Relaxed point defects in ZnRu2O6 (P321)

Each is one defect in a periodic cell, named by the atoms that it adds and removes. Nearby atoms may have rearranged, and its site needn't be the most stable one. Unless it was free, the lattice is the bulk crystal's, which may come from another functional.

One O vacancy (O53Ru18Zn9, net moment 0.3 μB), relaxed in r2SCAN:
80
Lattice="8.5778 0 -4.3206 -4.2889 7.4286 -4.3206 4.2889 7.4286 4.3206" pbc="T T T"
O 7.125 4.054 -5.398
O 4.303 4.238 -5.387
O 5.767 6.534 -5.366
O 2.775 6.615 -5.383
O -0.064 6.657 -5.397
O 1.47 9.023 -5.425
O 7.06 9.049 -5.41
O 4.327 9.143 -5.381
O 5.786 11.592 -5.402
Ru 5.77 4.878 -4.311
Ru 1.325 7.43 -4.318
Zn 4.285 7.424 -4.338
Ru 5.757 10.012 -4.32
O 7.075 0.815 -3.27
O 2.792 8.238 -3.262
O -2.824 8.313 -3.269
O 5.758 8.333 -3.278
O 8.571 8.273 -3.275
O 8.623 13.145 -3.262
O 8.597 3.243 -3.219
O 5.816 3.296 -3.232
O 2.849 3.388 -3.241
O -1.497 5.795 -3.231
O 1.496 5.826 -3.201
O 4.356 5.757 -3.21
O -0.063 8.184 -3.232
O 1.479 10.611 -3.196
O 4.317 10.651 -3.194
O 7.121 10.833 -3.247
O 5.753 13.258 -3.231
O 7.02 5.837 -3.122
Ru 7.153 7.555 -2.281
Ru 7.203 2.372 -2.166
Zn 4.291 2.473 -2.174
Zn 0.001 4.939 -2.173
Ru 2.916 5.047 -2.152
Ru -1.541 7.421 -2.17
Zn 4.276 12.388 -2.163
Ru 7.192 12.495 -2.172
Zn 8.547 4.956 -2.12
Ru 2.953 9.764 -2.121
Zn -0.025 9.874 -2.076
Zn 8.612 9.996 -2.13
O 2.774 1.621 -1.126
O 0.043 1.711 -1.057
O 1.524 4.144 -1.078
O 4.336 4.206 -1.094
O 11.358 6.606 -1.056
O -0.061 6.654 -1.078
O 8.497 6.713 -1.111
O 1.499 9.009 -1.093
O 7.106 9.108 -1.138
O 10.054 9.05 -1.085
O 2.839 11.454 -1.097
O 0.013 11.629 -1.095
O 5.804 11.592 -1.077
O 1.468 13.952 -1.077
O 7.111 4.002 -1.041
O 2.84 6.612 -1.038
O 4.368 9.05 -1.048
Ru 1.484 2.57 0.012
Ru 1.34 7.392 -0.017
Ru 9.898 7.439 0
Ru 5.792 10.006 -0.014
Ru 1.486 12.286 -0.005
Ru 5.751 4.711 0.106
Zn 4.248 7.413 0.132
O 7.036 5.793 1.024
O 5.782 8.259 0.963
O 2.837 3.372 1.098
O 4.355 5.684 1.052
O 1.47 5.817 1.109
O 2.765 8.247 1.092
O 8.516 8.18 1.084
O 4.325 10.643 1.087
O 1.531 10.717 1.077
Ru 2.89 5.037 2.176
Ru 7.041 7.421 2.161
Ru 2.921 9.811 2.174
Zn 4.292 7.422 4.311
